Relaxed structures from a DFT study of interstitial H in Ge (Fd-3m)

They can include metastable forms and reference structures, such as a clean host or a free molecule. Learned potentials proposed many of the starting structures, and made any amorphous part.

A periodic cell (Ge256H, charge +1), relaxed in HSE06:
257
Lattice="-11.372 11.372 11.372 11.372 -11.372 11.372 11.372 11.372 -11.372" pbc="T T T"
Ge 8.529 8.528 -8.528
Ge 7.106 7.108 -7.108
Ge 12.789 7.111 -7.112
Ge 9.948 9.952 -7.109
Ge 7.106 12.793 -7.105
Ge 8.526 5.686 -5.687
Ge 5.686 8.53 -5.686
Ge 11.367 8.53 -5.686
Ge 8.528 11.372 -5.685
Ge 5.686 14.214 -5.684
Ge 7.107 4.266 -4.263
Ge 12.777 4.266 -4.263
Ge 4.266 7.109 -4.264
Ge 9.945 7.11 -4.266
Ge 7.105 9.951 -4.265
Ge 4.263 12.794 -4.264
Ge 2.847 2.842 -2.841
Ge 8.526 2.842 -2.843
Ge 5.685 5.685 -2.844
Ge 11.361 5.689 -2.84
Ge 2.845 8.531 -2.844
Ge 8.525 8.53 -2.844
Ge 5.685 11.372 -2.844
Ge 2.842 14.215 -2.843
Ge 1.425 1.421 -1.42
Ge 7.106 1.422 -1.421
Ge 12.789 1.417 -1.418
Ge 15.566 4.234 -1.352
Ge 4.266 4.265 -1.42
Ge 9.945 4.263 -1.419
Ge 1.428 7.111 -1.418
Ge 7.107 7.104 -1.425
Ge 12.775 7.113 -1.416
Ge 4.265 9.951 -1.422
Ge 9.945 9.952 -1.424
Ge 1.421 12.795 -1.421
Ge 7.106 12.794 -1.424
Ge 4.263 15.637 -1.423
Ge 1.42 18.479 -1.422
Ge 2.845 -0.001 0.002
Ge 8.528 0.001 -0.001
Ge 14.215 -0.002 0
Ge 19.903 -0.003 0.005
Ge 0.003 2.84 0.005
Ge 5.686 2.843 0.001
Ge 11.367 2.843 0.001
Ge 17.068 2.841 0.015
Ge 2.845 5.685 0.001
Ge 8.525 5.685 0
Ge 14.173 5.703 0.042
Ge 0.002 8.529 0
Ge 5.683 8.521 -0.008
Ge 11.361 8.536 0.007
Ge 2.841 11.371 -0.002
Ge 8.525 11.371 -0.004
Ge -0.001 14.215 -0.001
Ge 5.683 14.214 -0.004
Ge 2.841 17.057 -0.002
Ge 0 19.899 0.002
Ge 1.42 -1.42 1.421
Ge 7.106 -1.42 1.42
Ge 12.792 -1.422 1.423
Ge 18.478 -1.423 1.423
Ge -1.422 1.422 1.424
Ge 4.264 1.423 1.422
Ge 9.948 1.42 1.423
Ge 15.633 1.417 1.425
Ge 1.423 4.266 1.423
Ge 7.105 4.264 1.422
Ge 12.769 4.259 1.446
Ge -1.417 7.111 1.425
Ge 4.265 7.107 1.422
Ge 9.945 7.105 1.423
Ge 7.109 9.937 1.408
Ge 1.422 9.952 1.423
Ge -1.421 12.796 1.423
Ge 4.263 12.793 1.418
Ge 1.419 15.638 1.42
Ge -1.423 18.48 1.422
Ge 2.843 -2.843 2.841
Ge 8.531 -2.838 2.84
Ge 14.217 -2.841 2.842
Ge 0 -0.001 2.844
Ge 5.687 0.003 2.842
Ge 11.372 0.001 2.842
Ge 17.059 -0.001 2.845
Ge 2.843 2.843 2.844
Ge 8.528 2.844 2.843
Ge 14.214 2.843 2.847
Ge 0.001 5.685 2.845
Ge 5.685 5.685 2.843
Ge -2.843 8.53 2.847
Ge 2.841 8.527 2.842
Ge 8.525 8.525 2.842
Ge 5.679 11.348 2.819
Ge -0.002 11.371 2.842
Ge -2.845 14.216 2.843
Ge 2.837 14.212 2.84
Ge -0.003 17.057 2.842
Ge -2.841 2.84 2.85
Ge 11.358 5.689 2.857
Ge 7.123 12.752 4.223
Ge 4.261 15.647 4.25
Ge 12.797 -4.263 4.264
Ge 4.261 -1.418 4.26
Ge 9.95 -1.419 4.265
Ge 15.636 -1.421 4.266
Ge 1.42 1.424 4.263
Ge 7.106 1.424 4.264
Ge 12.792 1.42 4.267
Ge -1.421 4.266 4.267
Ge 4.263 4.265 4.264
Ge 9.942 4.263 4.273
Ge 15.634 4.263 4.27
Ge -4.263 7.11 4.269
Ge 1.421 7.108 4.266
Ge 7.106 7.105 4.265
Ge 12.791 7.105 4.269
Ge 4.263 9.947 4.264
Ge 9.956 9.94 4.259
Ge -1.421 9.952 4.267
Ge -4.263 12.802 4.273
Ge 1.418 12.794 4.265
Ge -1.425 15.638 4.264
Ge 5.655 14.145 5.617
Ge 14.219 -5.683 5.684
Ge 5.696 -2.828 5.684
Ge 11.375 -2.838 5.683
Ge 2.842 0.004 5.686
Ge 8.531 0.007 5.683
Ge 14.215 0.001 5.686
Ge 0 2.844 5.687
Ge 5.686 2.845 5.685
Ge 11.372 2.844 5.687
Ge -2.843 5.686 5.688
Ge 2.842 5.686 5.686
Ge 8.524 5.686 5.69
Ge 14.214 5.685 5.689
Ge -5.685 8.529 5.689
Ge -0.001 8.528 5.686
Ge 5.683 8.525 5.684
Ge 11.373 8.525 5.689
Ge -2.845 11.372 5.687
Ge 2.837 11.369 5.683
Ge 8.534 11.355 5.681
Ge -5.687 14.219 5.69
Ge -0.008 14.212 5.683
Ge 2.827 17.048 5.684
Ge 9.965 -4.262 7.118
Ge 4.194 -4.194 7.077
Ge 1.396 -1.397 7.102
Ge 7.106 -1.405 7.109
Ge 12.795 -1.42 7.109
Ge -1.43 1.43 7.106
Ge 4.262 1.427 7.106
Ge 9.951 1.424 7.109
Ge -4.266 4.266 7.108
Ge 1.421 4.266 7.107
Ge 7.106 4.265 7.109
Ge 12.793 4.264 7.109
Ge -7.104 7.104 7.108
Ge -1.422 7.108 7.108
Ge 4.263 7.106 7.108
Ge 9.95 7.105 7.109
Ge 1.419 9.949 7.109
Ge 7.11 9.94 7.105
Ge -4.264 9.951 7.109
Ge -7.105 12.794 7.109
Ge -1.425 12.793 7.109
Ge 4.261 12.779 7.118
H 6.396 -6.394 7.816
Ge 11.387 -5.687 8.528
Ge 2.8 -2.801 8.546
Ge 8.531 -2.828 8.519
Ge -0.015 0.014 8.532
Ge 5.682 0.011 8.532
Ge 11.373 0.002 8.528
Ge -2.848 2.847 8.529
Ge 2.842 2.846 8.528
Ge 8.529 2.845 8.529
Ge -5.686 5.685 8.529
Ge 0 5.687 8.528
Ge 5.687 5.686 8.528
Ge 11.372 5.685 8.53
Ge -8.522 8.522 8.531
Ge -2.843 8.53 8.529
Ge 2.841 8.527 8.528
Ge 8.53 8.525 8.531
Ge -5.685 11.372 8.53
Ge -0.003 11.371 8.528
Ge 5.687 11.356 8.528
Ge 2.827 14.213 8.519
Ge 5.437 -5.438 8.777
Ge 1.419 1.426 9.948
Ge -1.422 4.266 9.948
Ge 4.268 4.265 9.947
Ge -4.265 7.109 9.949
Ge -7.107 9.951 9.95
Ge 9.965 -7.097 9.953
Ge 7.138 -4.194 10.021
Ge 4.258 -1.404 9.956
Ge 9.955 -1.418 9.954
Ge 7.109 1.427 9.953
Ge 9.95 4.265 9.951
Ge 1.42 7.107 9.95
Ge 7.107 7.106 9.952
Ge 4.261 9.944 9.954
Ge 9.95 9.947 9.952
Ge -1.423 9.951 9.951
Ge 7.097 12.779 9.953
Ge 8.531 -5.696 11.387
Ge 5.669 -2.801 11.414
Ge 2.836 0.011 11.379
Ge 8.529 0.004 11.373
Ge 0.001 2.846 11.368
Ge 5.687 2.846 11.372
Ge -2.842 5.688 11.368
Ge 2.85 5.688 11.364
Ge 8.529 5.686 11.373
Ge -5.685 8.53 11.37
Ge 0 8.531 11.37
Ge 5.687 8.527 11.374
Ge 7.106 -7.106 12.81
Ge 4.258 -4.259 12.811
Ge 1.42 -1.42 12.794
Ge 7.113 -1.397 12.818
Ge -1.416 1.416 12.783
Ge 4.267 1.426 12.795
Ge -4.262 4.262 12.783
Ge 1.435 4.262 12.78
Ge 7.108 4.266 12.794
Ge -7.111 7.111 12.787
Ge -1.422 7.109 12.79
Ge 4.265 7.107 12.794
Ge 5.683 -5.683 14.226
Ge 2.836 -2.836 14.226
Ge 0 0 14.215
Ge 5.683 0.014 14.229
Ge -2.838 2.838 14.198
Ge 2.847 2.846 14.214
Ge -5.685 5.685 14.199
Ge 0.024 5.693 14.191
Ge 5.687 5.687 14.215
Ge 4.267 -1.42 15.641
Ge 1.431 1.416 15.631
Ge -1.38 4.249 15.594
Ge 4.267 4.266 15.637
Ge -4.275 7.11 15.622
Ge -2.774 5.717 16.988
Ge 2.847 -0.001 17.061
Ge 0.017 2.838 17.053
Ge -4.017 4.017 18.232
Ge 1.435 -1.435 18.477
Ge -1.38 1.38 18.463
Ge 1.431 4.262 18.477
Ge 0.024 -0.024 19.908
Ge -2.774 2.774 19.932

A periodic cell (Ge256H, charge -1), relaxed in HSE06:
257
Lattice="-11.372 11.372 11.372 11.372 -11.372 11.372 11.372 11.372 -11.372" pbc="T T T"
Ge 8.536 8.527 -8.527
Ge 14.062 8.377 -8.377
Ge 7.109 7.106 -7.105
Ge 9.947 9.983 -7.121
Ge 12.456 6.771 -6.77
H 11.491 5.807 -5.806
Ge 8.539 5.689 -5.689
Ge 5.689 8.531 -5.685
Ge 8.521 11.38 -5.686
Ge 14.29 5.639 -5.639
Ge 11.324 8.605 -5.639
Ge 7.11 4.27 -4.27
Ge 12.81 4.251 -4.251
Ge 4.267 7.108 -4.264
Ge 9.937 7.125 -4.251
Ge 7.107 9.952 -4.258
Ge 4.261 12.798 -4.263
Ge 11.375 5.689 -2.854
Ge 14.212 8.527 -2.851
Ge 2.841 2.842 -2.842
Ge 8.531 2.846 -2.846
Ge 14.208 2.824 -2.824
Ge 5.686 5.685 -2.841
Ge 2.844 8.53 -2.844
Ge 8.509 8.523 -2.824
Ge 5.684 11.376 -2.844
Ge 2.842 14.219 -2.84
Ge 1.426 1.418 -1.418
Ge 7.11 1.424 -1.424
Ge 12.796 1.406 -1.406
Ge 18.481 1.42 -1.42
Ge 4.265 4.263 -1.422
Ge 9.955 4.27 -1.425
Ge 15.637 4.258 -1.422
Ge 1.422 7.107 -1.422
Ge 7.091 7.11 -1.406
Ge 12.791 7.106 -1.424
Ge 4.263 9.953 -1.421
Ge 9.943 9.952 -1.422
Ge 7.106 12.796 -1.42
Ge 4.265 15.643 -1.421
Ge 1.423 18.481 -1.414
Ge 2.833 -0.011 0.011
Ge 8.525 -0.001 0.001
Ge 14.216 -0.01 0.01
Ge 19.905 0 0
Ge 5.684 2.84 0.001
Ge 11.37 2.841 -0.001
Ge 17.061 2.844 0.001
Ge 2.842 5.685 0
Ge 8.526 5.685 -0.001
Ge 14.217 5.685 -0.004
Ge 0 8.53 -0.001
Ge 5.675 8.53 0.01
Ge 11.371 8.531 -0.003
Ge 2.843 11.375 0.001
Ge 8.53 11.376 0.002
Ge 5.686 14.219 0
Ge 2.867 17.078 0.005
Ge 0.019 19.926 0.005
Ge 7.099 -1.42 1.42
Ge 12.793 -1.428 1.428
Ge 18.486 -1.424 1.424
Ge -1.415 1.421 1.42
Ge 4.265 1.413 1.42
Ge 9.949 1.422 1.421
Ge 15.638 1.421 1.422
Ge 1.423 4.262 1.421
Ge 7.107 4.263 1.421
Ge 12.793 4.264 1.418
Ge -1.419 7.108 1.424
Ge 4.257 7.108 1.428
Ge 9.95 7.108 1.419
Ge 1.42 9.953 1.421
Ge 7.106 9.953 1.422
Ge 4.262 12.8 1.424
Ge 1.434 15.633 1.389
Ge 1.475 -1.464 1.464
Ge 8.523 -2.841 2.841
Ge 14.216 -2.847 2.847
Ge 0.019 -0.005 2.818
Ge 11.371 0 2.843
Ge 17.06 -0.001 2.843
Ge -2.84 2.84 2.843
Ge 2.844 2.838 2.841
Ge 8.527 2.842 2.845
Ge 14.215 2.844 2.842
Ge 0.002 5.685 2.843
Ge 5.685 5.685 2.843
Ge 11.371 5.685 2.841
Ge -2.843 8.53 2.842
Ge 2.838 8.531 2.847
Ge 8.529 8.53 2.842
Ge 14.21 8.525 2.841
Ge -0.001 11.376 2.841
Ge 5.685 11.375 2.843
Ge 2.84 14.223 2.845
Ge -0.048 17.011 2.767
Ge 5.674 -0.011 2.853
Ge 4.222 -1.464 4.21
Ge -1.435 15.623 4.247
Ge 7.1 -4.263 4.263
Ge 12.793 -4.267 4.267
Ge 9.947 -1.421 4.263
Ge 15.638 -1.421 4.265
Ge 1.423 1.415 4.263
Ge 7.103 1.418 4.259
Ge 12.793 1.422 4.264
Ge 18.473 1.427 4.267
Ge -1.42 4.263 4.264
Ge 4.264 4.262 4.263
Ge 9.95 4.264 4.262
Ge 15.634 4.268 4.264
Ge -4.264 7.108 4.265
Ge 1.419 7.108 4.267
Ge 7.108 7.107 4.264
Ge 12.791 7.106 4.264
Ge 9.953 9.948 4.264
Ge -1.422 9.954 4.264
Ge 4.264 9.953 4.265
Ge 1.419 12.796 4.266
Ge 7.113 12.788 4.267
Ge 4.296 15.633 4.251
Ge 8.525 -5.682 5.682
Ge 14.216 -5.687 5.687
Ge 5.68 -2.818 5.666
Ge 11.37 -2.843 5.683
Ge 2.867 -0.005 5.666
Ge 8.529 0.004 5.684
Ge 14.215 0.001 5.685
Ge 0.003 2.84 5.683
Ge 5.689 2.844 5.684
Ge 11.373 2.846 5.686
Ge 17.054 2.849 5.686
Ge -2.841 5.686 5.684
Ge 2.843 5.685 5.683
Ge 8.531 5.688 5.686
Ge 14.215 5.689 5.687
Ge -5.687 8.529 5.687
Ge -0.001 8.531 5.687
Ge 5.687 8.53 5.685
Ge 11.374 8.529 5.687
Ge -2.846 11.373 5.687
Ge 2.845 11.376 5.687
Ge 8.534 11.368 5.686
Ge -5.686 14.213 5.687
Ge 0.003 14.226 5.683
Ge 5.693 14.208 5.686
Ge 7.109 -7.107 7.107
Ge 12.795 -7.108 7.108
Ge 4.296 -4.251 7.111
Ge 9.948 -4.264 7.105
Ge 1.434 -1.389 7.111
Ge 7.106 -1.42 7.101
Ge 12.793 -1.424 7.104
Ge -1.422 1.423 7.107
Ge 4.265 1.421 7.101
Ge 9.951 1.423 7.105
Ge -4.264 4.267 7.107
Ge 1.421 4.263 7.105
Ge 7.108 4.265 7.105
Ge 12.793 4.267 7.109
Ge -7.108 7.109 7.11
Ge -1.422 7.11 7.108
Ge 4.262 7.108 7.104
Ge 9.952 7.108 7.109
Ge 7.111 9.948 7.109
Ge -4.265 9.951 7.109
Ge 1.421 9.954 7.108
Ge -7.107 12.794 7.109
Ge -1.417 12.797 7.102
Ge 4.265 12.794 7.114
Ge 8.529 -8.528 8.529
Ge 5.693 -5.686 8.536
Ge 11.372 -5.684 8.526
Ge 8.525 -2.843 8.525
Ge 0 0.008 8.537
Ge 5.686 0 8.525
Ge 11.371 -0.004 8.523
Ge -2.843 2.844 8.529
Ge 2.842 2.84 8.525
Ge 8.529 2.843 8.528
Ge -5.683 5.688 8.528
Ge 0.001 5.686 8.526
Ge 5.682 5.686 8.523
Ge 11.375 5.69 8.532
Ge -8.528 8.531 8.534
Ge -2.845 8.527 8.53
Ge 2.843 8.53 8.528
Ge 8.532 8.529 8.532
Ge -5.688 11.371 8.532
Ge -0.002 11.373 8.531
Ge 5.689 11.371 8.528
Ge 9.952 -7.107 9.949
Ge 4.261 -1.424 9.944
Ge 9.948 -1.424 9.946
Ge 7.106 1.42 9.948
Ge 12.79 1.416 9.945
Ge -1.421 4.267 9.949
Ge 4.261 4.263 9.946
Ge 9.95 4.265 9.949
Ge 1.421 7.109 9.95
Ge 7.101 7.105 9.945
Ge 7.113 -4.267 9.956
Ge 1.418 1.427 9.956
Ge -4.269 7.113 9.954
Ge 4.266 9.95 9.951
Ge -7.107 9.952 9.959
Ge -1.423 9.951 9.95
Ge 9.957 9.952 9.951
Ge 11.373 -8.528 11.368
Ge 8.534 -5.686 11.376
Ge 5.685 -2.843 11.369
Ge 2.843 -0.001 11.369
Ge 8.53 -0.002 11.368
Ge -0.001 2.849 11.376
Ge 5.684 2.844 11.369
Ge 11.372 2.835 11.364
Ge -2.843 5.688 11.368
Ge 2.843 5.687 11.371
Ge 8.521 5.686 11.364
Ge -5.698 8.52 11.383
Ge -0.001 8.529 11.372
Ge 5.688 8.529 11.373
Ge 7.111 -7.109 12.796
Ge 4.264 -4.265 12.791
Ge 1.42 -1.421 12.792
Ge 7.106 -1.422 12.791
Ge -1.424 1.426 12.796
Ge 4.263 1.421 12.791
Ge 9.943 1.422 12.792
Ge -4.266 4.271 12.792
Ge 1.421 4.268 12.796
Ge 7.107 4.258 12.793
Ge -1.425 7.109 12.793
Ge 4.266 7.107 12.793
Ge 9.947 7.121 12.761
Ge -7.15 7.162 12.836
Ge 5.687 -5.685 14.214
Ge 0 0.001 14.214
Ge 5.675 -0.01 14.214
Ge -2.847 2.847 14.215
Ge 2.844 2.844 14.215
Ge 8.509 2.824 14.221
Ge -5.692 5.706 14.19
Ge -0.002 5.689 14.215
Ge 5.689 5.685 14.213
Ge 4.257 -1.428 15.636
Ge 1.422 1.422 15.637
Ge 7.091 1.406 15.634
Ge -1.424 4.267 15.636
Ge 4.267 4.264 15.636
Ge 2.842 0 17.059
Ge 0 2.846 17.056
Ge 1.423 -1.421 18.482
Ge -1.42 1.423 18.479
Ge 0.001 0.004 19.9

A periodic cell (Ge256H, charge +1), relaxed in r2SCAN:
257
Lattice="-11.3521 11.3521 11.3521 11.3521 -11.3521 11.3521 11.3521 11.3521 -11.3521" pbc="T T T"
Ge 8.514 8.513 -8.514
Ge 7.094 7.096 -7.095
Ge 12.767 7.098 -7.1
Ge 9.93 9.934 -7.097
Ge 7.093 12.77 -7.092
Ge 8.511 5.676 -5.677
Ge 5.676 8.514 -5.677
Ge 11.348 8.514 -5.677
Ge 8.513 11.351 -5.675
Ge 5.676 14.189 -5.674
Ge 7.094 4.258 -4.256
Ge 12.755 4.258 -4.256
Ge 4.259 7.096 -4.257
Ge 9.928 7.097 -4.259
Ge 7.093 9.933 -4.258
Ge 4.256 12.771 -4.256
H 17.737 4.965 -3.545
Ge 2.842 2.836 -2.836
Ge 8.511 2.837 -2.838
Ge 5.676 5.675 -2.839
Ge 11.341 5.679 -2.835
Ge 2.84 8.515 -2.839
Ge 8.51 8.514 -2.839
Ge 5.675 11.352 -2.839
Ge 2.837 14.189 -2.838
Ge 1.422 1.419 -1.418
Ge 7.094 1.419 -1.418
Ge 12.767 1.414 -1.416
Ge 15.54 4.228 -1.35
Ge 4.259 4.257 -1.418
Ge 9.928 4.255 -1.417
Ge 1.425 7.098 -1.416
Ge 7.094 7.091 -1.423
Ge 12.753 7.101 -1.413
Ge 4.257 9.934 -1.419
Ge 9.928 9.934 -1.422
Ge 1.419 12.772 -1.419
Ge 7.093 12.771 -1.422
Ge 4.256 15.609 -1.421
Ge 1.418 18.447 -1.42
Ge 2.84 -0.001 0.002
Ge 8.514 0 -0.001
Ge 19.868 -0.003 0.005
Ge 0.002 2.835 0.005
Ge 5.676 2.837 0.001
Ge 11.348 2.837 0
Ge 17.038 2.836 0.015
Ge 2.84 5.675 0.001
Ge 8.51 5.675 0
Ge 14.148 5.693 0.042
Ge 0.002 8.514 0
Ge 5.674 8.506 -0.008
Ge 11.341 8.52 0.006
Ge 2.836 11.351 -0.002
Ge 8.51 11.351 -0.004
Ge -0.001 14.19 -0.001
Ge 5.673 14.188 -0.004
Ge 2.836 17.027 -0.002
Ge 0 19.864 0.002
Ge 1.418 -1.418 1.418
Ge 7.093 -1.418 1.417
Ge 12.77 -1.42 1.42
Ge 18.445 -1.421 1.421
Ge -1.42 1.419 1.422
Ge 4.256 1.42 1.419
Ge 9.93 1.417 1.42
Ge 15.606 1.414 1.422
Ge 1.421 4.258 1.421
Ge 7.093 4.256 1.419
Ge 12.746 4.251 1.444
Ge -1.414 7.098 1.422
Ge 4.257 7.094 1.42
Ge 9.928 7.092 1.421
Ge 1.419 9.934 1.42
Ge 7.097 9.919 1.405
Ge -1.418 12.773 1.42
Ge 4.255 12.771 1.415
Ge 1.417 15.61 1.417
Ge -1.42 18.447 1.419
Ge 8.516 -2.833 2.835
Ge 14.192 -2.836 2.838
Ge 0 -0.001 2.839
Ge 5.677 0.002 2.837
Ge 11.352 0.001 2.837
Ge 17.029 -0.001 2.84
Ge -2.836 2.835 2.845
Ge 2.838 2.838 2.838
Ge 8.513 2.839 2.838
Ge 14.189 2.837 2.842
Ge 0.001 5.675 2.84
Ge 5.675 5.675 2.838
Ge -2.838 8.514 2.842
Ge 2.836 8.512 2.837
Ge 8.51 8.509 2.837
Ge 5.669 11.328 2.814
Ge -0.002 11.351 2.837
Ge -2.839 14.191 2.838
Ge 2.832 14.187 2.835
Ge -0.003 17.027 2.837
Ge 11.338 5.679 2.852
Ge 7.111 12.729 4.215
Ge 4.254 15.619 4.243
Ge 12.774 -4.256 4.257
Ge 4.254 -1.416 4.252
Ge 9.932 -1.416 4.258
Ge 15.609 -1.419 4.258
Ge 1.418 1.421 4.256
Ge 7.093 1.422 4.256
Ge 12.77 1.417 4.259
Ge -1.418 4.258 4.26
Ge 4.256 4.258 4.257
Ge 9.925 4.255 4.265
Ge 15.607 4.255 4.262
Ge -4.255 7.097 4.262
Ge 1.419 7.095 4.258
Ge 7.093 7.092 4.257
Ge 12.769 7.092 4.262
Ge -1.418 9.934 4.259
Ge 4.255 9.929 4.257
Ge 9.939 9.922 4.251
Ge -4.256 12.779 4.265
Ge 1.416 12.771 4.258
Ge -1.422 15.61 4.256
Ge 5.646 14.122 5.608
Ge 14.194 -5.674 5.675
Ge 5.685 -2.824 5.674
Ge 11.355 -2.833 5.674
Ge 2.837 0.004 5.675
Ge 8.516 0.007 5.673
Ge 14.19 0 5.676
Ge 0 2.839 5.677
Ge 5.676 2.84 5.675
Ge 11.352 2.839 5.677
Ge -2.838 5.676 5.678
Ge 2.837 5.675 5.676
Ge 8.51 5.676 5.68
Ge 14.19 5.675 5.679
Ge -5.675 8.514 5.679
Ge -0.001 8.513 5.676
Ge 5.673 8.509 5.675
Ge 11.353 8.509 5.679
Ge 2.832 11.349 5.673
Ge 8.519 11.334 5.671
Ge -2.839 11.351 5.677
Ge -5.677 14.194 5.68
Ge -0.008 14.187 5.673
Ge 2.823 17.018 5.674
Ge 9.947 -4.255 7.105
Ge 4.188 -4.189 7.066
Ge 1.394 -1.395 7.089
Ge 7.093 -1.403 7.096
Ge 12.773 -1.418 7.097
Ge -1.427 1.427 7.093
Ge 4.255 1.424 7.093
Ge 9.934 1.422 7.097
Ge -4.259 4.258 7.095
Ge 1.418 4.258 7.095
Ge 7.093 4.257 7.096
Ge 12.77 4.256 7.097
Ge -7.092 7.091 7.095
Ge -1.419 7.096 7.096
Ge 4.255 7.093 7.096
Ge 9.933 7.092 7.097
Ge -4.257 9.933 7.097
Ge 1.417 9.931 7.097
Ge 7.097 9.923 7.093
Ge -7.093 12.771 7.097
Ge -1.422 12.77 7.097
Ge 4.254 12.756 7.105
Ge 11.367 -5.677 8.513
Ge 2.795 -2.796 8.531
Ge 8.516 -2.824 8.504
Ge -0.014 0.014 8.517
Ge 5.673 0.01 8.517
Ge 11.353 0.002 8.513
Ge -2.842 2.842 8.514
Ge 2.837 2.841 8.513
Ge 8.514 2.84 8.514
Ge -5.676 5.675 8.514
Ge 0 5.677 8.513
Ge 5.677 5.676 8.513
Ge 11.352 5.675 8.515
Ge -8.507 8.506 8.516
Ge -2.838 8.514 8.514
Ge 2.836 8.511 8.513
Ge 8.515 8.509 8.517
Ge 5.677 11.336 8.513
Ge -5.675 11.352 8.515
Ge -0.003 11.351 8.513
Ge 2.823 14.188 8.504
Ge 5.428 -5.429 8.761
Ge 9.947 -7.085 9.936
Ge 4.251 -1.401 9.939
Ge 9.938 -1.416 9.936
Ge 1.417 1.424 9.93
Ge 7.097 1.424 9.935
Ge -1.42 4.258 9.93
Ge 4.26 4.257 9.929
Ge 9.933 4.258 9.934
Ge -4.258 7.096 9.931
Ge 1.418 7.094 9.933
Ge 7.094 7.093 9.934
Ge -7.095 9.934 9.932
Ge -1.42 9.933 9.933
Ge 4.254 9.926 9.936
Ge 9.933 9.929 9.934
Ge 7.084 12.757 9.936
Ge 7.124 -4.189 10.002
Ge 0.001 2.841 11.348
Ge -2.837 5.678 11.348
Ge 2.845 5.678 11.345
Ge -5.675 8.515 11.35
Ge 8.516 -5.686 11.367
Ge 5.659 -2.796 11.394
Ge 2.831 0.011 11.359
Ge 8.514 0.004 11.352
Ge 5.677 2.841 11.352
Ge 8.514 5.675 11.353
Ge 0 8.516 11.35
Ge 5.677 8.511 11.354
Ge 2.838 11.35 11.352
Ge 7.093 -7.094 12.787
Ge 4.251 -4.251 12.789
Ge 1.418 -1.418 12.772
Ge 7.101 -1.395 12.796
Ge -1.413 1.413 12.761
Ge 4.26 1.424 12.773
Ge -4.255 4.254 12.761
Ge 1.432 4.254 12.757
Ge 7.095 4.258 12.772
Ge -7.099 7.098 12.764
Ge -1.419 7.096 12.767
Ge 4.257 7.094 12.772
Ge 5.673 -5.673 14.201
Ge 2.831 -2.832 14.201
Ge 0 -0.001 14.19
Ge 5.673 0.014 14.204
Ge -2.833 2.833 14.173
Ge 2.842 2.841 14.189
Ge -5.676 5.675 14.175
Ge 0.024 5.683 14.166
Ge 5.677 5.677 14.19
Ge -8.514 8.514 14.188
Ge 4.26 -1.418 15.614
Ge 1.429 1.413 15.603
Ge -1.378 4.241 15.567
Ge 4.259 4.258 15.609
Ge -4.268 7.097 15.595
Ge 2.842 -0.001 17.032
Ge 0.017 2.833 17.023
Ge -2.77 5.705 16.96
Ge -4.011 4.01 18.2
Ge 1.432 -1.433 18.445
Ge -1.378 1.377 18.431
Ge 1.429 4.254 18.445
Ge 0.024 -0.024 19.873
Ge -2.77 2.769 19.895
